Relaxed structures: R-3c Ba3W2O9(11-20) on P42/mnm GeO2(100)

1 cell of Ba3W2O9(11-20) on 6 of GeO2(100), with [1-10-1] along [01-2]; the film is strained by −1.4% and −4.6% in the plane and +2.1% along its normal. The learned potential PET-MAD placed the film on the substrate, for up to three pairs of terminations. DFT then relaxed up to 6 Å on each side of the interface, with the rest of the substrate held and the rest of the film rigid, and the same atoms of each slab alone.

The interface (24 Ba, 48 Ge, 168 O and 16 W atoms), relaxed in r2SCAN+rVV10:
256
Lattice="5.7505 4.3996 0 -5.7505 8.7991 0 0 0 51.84" pbc="T T F"
O -0.001 1.603 6.548
O -2.876 6.002 6.548
O -0.001 6.002 6.548
O 2.874 6.002 6.548
O -2.876 10.402 6.548
O -0.001 10.402 6.548
Ge 1.437 2.125 7.52
Ge -1.438 6.524 7.52
Ge 1.437 6.524 7.52
Ge 4.312 6.524 7.52
Ge -1.438 10.924 7.52
Ge 1.437 10.924 7.52
O 0 3.203 8.29
O 2.875 3.203 8.29
O -2.875 7.603 8.29
O 0 7.603 8.29
O 2.876 7.603 8.29
O 0 12.002 8.29
O -1.438 5.323 8.905
O 1.438 5.323 8.905
O 4.313 5.323 8.905
O -4.313 9.722 8.905
O -1.438 9.722 8.905
O 1.437 9.722 8.905
Ge 0 0.002 9.719
Ge -2.875 4.402 9.719
Ge 0 4.402 9.719
Ge 2.875 4.402 9.719
Ge -2.875 8.802 9.719
Ge 0 8.802 9.719
O -1.437 3.545 10.563
O 1.438 3.545 10.563
O 4.313 3.545 10.563
O -4.312 7.944 10.563
O -1.437 7.944 10.563
O 1.438 7.944 10.563
O 0 1.345 11.07
O -2.875 5.744 11.07
O 0 5.744 11.07
O 2.875 5.744 11.07
O -2.875 10.144 11.07
O 0 10.144 11.07
Ge -1.438 2.2 11.921
Ge 1.438 2.2 11.921
Ge -4.313 6.599 11.921
Ge -1.438 6.599 11.921
Ge 1.438 6.599 11.921
Ge -1.438 10.999 11.921
O 0 3.056 12.777
O 2.875 3.056 12.777
O -2.875 7.455 12.777
O 0 7.455 12.777
O 2.875 7.455 12.777
O 0 11.855 12.777
O -1.438 5.255 13.265
O 1.438 5.255 13.265
O 4.313 5.255 13.265
O -4.313 9.655 13.265
O -1.438 9.655 13.265
O 1.438 9.655 13.265
Ge 0 0 14.121
Ge -2.875 4.4 14.121
Ge 0 4.4 14.121
Ge 2.875 4.4 14.121
Ge -2.875 8.799 14.121
Ge 0 8.799 14.121
O -1.438 3.544 14.977
O 1.438 3.544 14.977
O 4.313 3.544 14.977
O -4.313 7.943 14.977
O -1.438 7.943 14.977
O 1.438 7.943 14.977
O 0 1.344 15.465
O -2.875 5.744 15.465
O 0 5.744 15.465
O 2.875 5.744 15.465
O -2.875 10.143 15.465
O 0 10.143 15.465
Ge -1.438 2.2 16.321
Ge 1.438 2.2 16.321
Ge -4.313 6.599 16.321
Ge -1.438 6.599 16.321
Ge 1.438 6.599 16.321
Ge -1.438 10.999 16.321
O 0 3.056 17.177
O 2.875 3.056 17.177
O -2.875 7.455 17.177
O 0 7.455 17.177
O 2.875 7.455 17.177
O 0 11.855 17.177
O -1.438 5.255 17.665
O 1.438 5.255 17.665
O 4.313 5.255 17.665
O -4.313 9.655 17.665
O -1.438 9.655 17.665
O 1.438 9.655 17.665
Ge 0 0 18.521
Ge -2.875 4.4 18.521
Ge 0 4.4 18.521
Ge 2.875 4.4 18.521
Ge -2.875 8.799 18.521
Ge 0 8.799 18.521
O -1.432 3.537 19.367
O 1.433 3.542 19.373
O 4.317 3.542 19.373
O -4.316 7.939 19.371
O -1.435 7.941 19.373
O 1.431 7.948 19.378
O 0.001 1.342 19.883
O -2.877 5.741 19.884
O 0.002 5.743 19.88
O 2.875 5.734 19.889
O -2.874 10.134 19.886
O 0.001 10.14 19.886
Ge -1.433 2.203 20.723
Ge 1.434 2.203 20.724
Ge -1.432 6.6 20.721
Ge 1.434 6.603 20.722
Ge -1.434 11.003 20.722
Ge 1.434 11.002 20.723
O 2.876 3.127 21.524
O -2.872 7.525 21.526
O 2.874 7.521 21.53
O 0.001 3.117 21.566
O -0.001 7.52 21.564
O 0 11.916 21.565
O -1.427 5.405 22.157
O 1.429 5.403 22.156
O 4.322 5.406 22.158
O -4.322 9.804 22.16
O -1.431 9.802 22.158
O 1.428 9.802 22.157
Ge 2.876 4.357 22.868
Ge -2.877 8.754 22.873
Ge 2.875 8.756 22.867
Ge 0 4.301 22.976
Ge 0 8.705 22.971
Ge -0.004 13.102 22.978
O -1.484 3.794 23.899
O 1.484 3.796 23.899
O 4.264 3.797 23.901
O -4.272 8.195 23.902
O -1.476 8.197 23.902
O 1.478 8.2 23.901
O 0.011 3.314 26.543
O -0.019 12.175 26.549
Ba 2.869 3.353 26.59
Ba -2.881 7.722 26.566
O -0.004 7.752 26.648
Ba 2.874 7.78 26.568
O -1.453 5.567 27.257
O 1.492 5.574 27.273
O -1.501 9.936 27.27
O 1.447 9.942 27.255
O 1.309 1.155 27.479
O 4.433 5.555 27.48
W 0.01 6.291 28.021
W -0.019 9.218 28.02
W -0.008 2.59 28.166
W 0 12.921 28.161
O -1.286 7.75 28.806
O 1.277 7.759 28.807
O 1.417 3.348 29.003
O -1.439 3.353 28.988
O 4.326 3.368 29.005
O -4.321 7.761 28.989
O -0.004 1.159 29.684
O -0.004 5.624 29.713
O -0.005 9.891 29.71
Ba -2.881 5.558 29.887
Ba 2.883 5.573 29.873
Ba -2.89 9.941 29.872
Ba -0.004 7.758 31.517
Ba 0.023 3.369 31.568
O -2.855 7.726 31.622
O 2.844 7.79 31.623
Ba -0.032 12.151 31.569
O 2.871 3.358 31.791
O 1.44 1.191 32.432
O 4.301 5.527 32.43
O -1.468 9.962 32.45
O 1.46 5.556 32.452
O -1.598 5.548 32.55
O 1.587 9.967 32.553
W 2.878 4.798 33.277
W -2.875 6.998 33.286
W 2.866 8.518 33.287
W -2.886 10.718 33.276
O 4.152 3.348 34.011
O 1.587 3.369 34.012
O -1.467 3.362 34.113
O -1.453 7.729 34.131
O -4.293 7.756 34.112
O 1.442 7.79 34.133
O -2.877 5.558 34.772
O 2.9 5.526 34.941
O -2.904 9.989 34.94
Ba -0.005 1.159 35.045
Ba -0.031 5.551 34.994
Ba 0.024 9.965 34.995
Ba 2.871 3.358 36.675
Ba -2.852 7.769 36.725
Ba 2.843 7.751 36.726
O 0.021 3.327 36.779
O -0.032 12.19 36.78
O -0.004 7.758 36.948
O -1.435 5.59 37.59
O 1.407 5.563 37.607
O 1.425 9.927 37.587
O -1.415 9.956 37.609
O 1.277 1.149 37.707
O 4.462 5.567 37.711
W 0.001 2.598 38.443
W -0.011 6.318 38.434
W 0.003 9.197 38.434
W -0.01 12.918 38.444
O 1.277 7.748 39.168
O -1.288 7.768 39.169
O 1.423 3.329 39.288
O -1.418 3.356 39.269
O 4.317 3.39 39.29
O -4.342 7.762 39.27
O -0.002 1.159 39.929
O -0.028 5.59 40.097
O 0.025 9.925 40.098
Ba -2.88 5.559 40.203
Ba 2.899 5.566 40.152
Ba -2.906 9.951 40.151
Ba -0.003 7.757 41.823
Ba 0.025 3.378 41.853
Ba -0.034 12.144 41.854
O 2.872 3.355 42.045
O -2.882 7.687 42.011
O 2.873 7.824 42.014
O 1.448 1.162 42.73
O 4.294 5.548 42.732
O 1.443 5.561 42.746
O -1.451 9.951 42.744
O -1.587 5.561 42.933
O 1.58 9.946 42.934
W 2.868 4.78 43.573
W -2.878 10.727 43.572
W -2.896 7.009 43.699
W 2.888 8.5 43.704
O 4.193 3.35 44.235
O 1.544 3.357 44.232
O -1.377 3.376 44.45
O -4.38 7.732 44.446
O -1.428 7.745 44.459
O 1.419 7.769 44.465
Ba -0.004 1.158 45.089
O -2.877 5.554 45.102
Ba -0.005 5.587 45.103
Ba 0 9.925 45.102
O 2.894 5.508 45.196
O -2.907 10.003 45.197

The strained slab of R-3c Ba3W2O9(11-20) alone (24 Ba, 72 O and 16 W atoms), relaxed in r2SCAN+rVV10:
112
Lattice="5.7505 4.3996 0 -5.7505 8.7991 0 0 0 32" pbc="T T F"
O 0.012 3.352 6.667
O -0.026 12.247 6.668
Ba 2.869 3.401 6.799
Ba -2.877 7.771 6.769
O -0.006 7.8 6.768
Ba 2.864 7.83 6.768
O -1.458 5.613 7.394
O 1.49 5.619 7.409
O -1.503 9.98 7.41
O 1.445 9.987 7.396
O 1.317 1.199 7.62
O 4.42 5.602 7.621
W 0.008 6.34 8.162
W -0.022 9.259 8.163
W -0.013 2.627 8.292
W -0.001 12.973 8.293
O -1.298 7.794 8.935
O 1.285 7.806 8.935
O -1.442 3.402 9.114
O 1.414 3.393 9.13
O 4.323 3.408 9.132
O -4.322 7.799 9.115
O -0.007 1.201 9.815
O -0.007 5.665 9.849
O -0.006 9.935 9.851
Ba -2.882 5.601 10.041
Ba 2.889 5.619 10.019
Ba -2.902 9.985 10.019
Ba 0.021 3.413 11.707
Ba -0.006 7.801 11.657
Ba -0.034 12.194 11.709
O -2.857 7.77 11.762
O 2.841 7.834 11.762
O 2.869 3.402 11.931
O 1.438 1.234 12.572
O 1.458 5.6 12.592
O 4.298 5.57 12.57
O -1.47 10.006 12.589
O -1.6 5.592 12.69
O 1.585 10.01 12.693
W 2.876 4.841 13.416
W -2.877 7.041 13.425
W 2.863 8.562 13.427
W -2.889 10.761 13.416
O 1.585 3.412 14.152
O 4.15 3.392 14.15
O -1.469 3.405 14.253
O -4.295 7.799 14.251
O -1.455 7.772 14.27
O 1.44 7.833 14.272
O -2.88 5.601 14.911
Ba -0.033 5.594 15.134
O 2.898 5.569 15.081
O -2.906 10.033 15.08
Ba 0.022 10.009 15.134
Ba -0.007 1.203 15.185
Ba 2.869 3.402 16.814
O 0.018 3.37 16.919
Ba -2.854 7.812 16.864
Ba 2.841 7.795 16.866
O -0.034 12.233 16.919
O -0.007 7.801 17.088
O -1.438 5.634 17.729
O 1.405 5.606 17.746
O -1.418 9.999 17.749
O 1.423 9.97 17.727
O 1.275 1.192 17.847
O 4.46 5.611 17.85
W -0.002 2.642 18.583
W -0.013 6.362 18.573
W 0.001 9.241 18.574
W -0.012 12.961 18.584
O -1.29 7.812 19.309
O 1.275 7.791 19.308
O -1.42 3.399 19.408
O 1.42 3.373 19.428
O 4.315 3.433 19.429
O -4.344 7.805 19.41
O -0.004 1.202 20.068
O -0.031 5.633 20.237
O 0.022 9.969 20.238
Ba -2.882 5.602 20.342
Ba 2.897 5.609 20.291
Ba -2.908 9.994 20.291
Ba 0.023 3.421 21.992
Ba -0.005 7.801 21.963
Ba -0.036 12.187 21.994
O 2.869 3.399 22.184
O -2.885 7.731 22.151
O 2.871 7.868 22.154
O 1.445 1.205 22.87
O 1.441 5.605 22.886
O 4.292 5.592 22.872
O -1.453 9.994 22.884
O -1.589 5.605 23.073
O 1.578 9.99 23.074
W 2.866 4.823 23.712
W -2.88 10.77 23.712
W -2.898 7.052 23.838
W 2.886 8.543 23.844
O 1.542 3.401 24.372
O 4.191 3.393 24.375
O -1.379 3.419 24.59
O -4.382 7.776 24.586
O -1.431 7.788 24.599
O 1.417 7.813 24.604
Ba -0.006 1.201 25.228
O -2.88 5.598 25.242
Ba -0.007 5.631 25.242
Ba -0.002 9.968 25.241
O 2.892 5.552 25.335
O -2.91 10.046 25.337
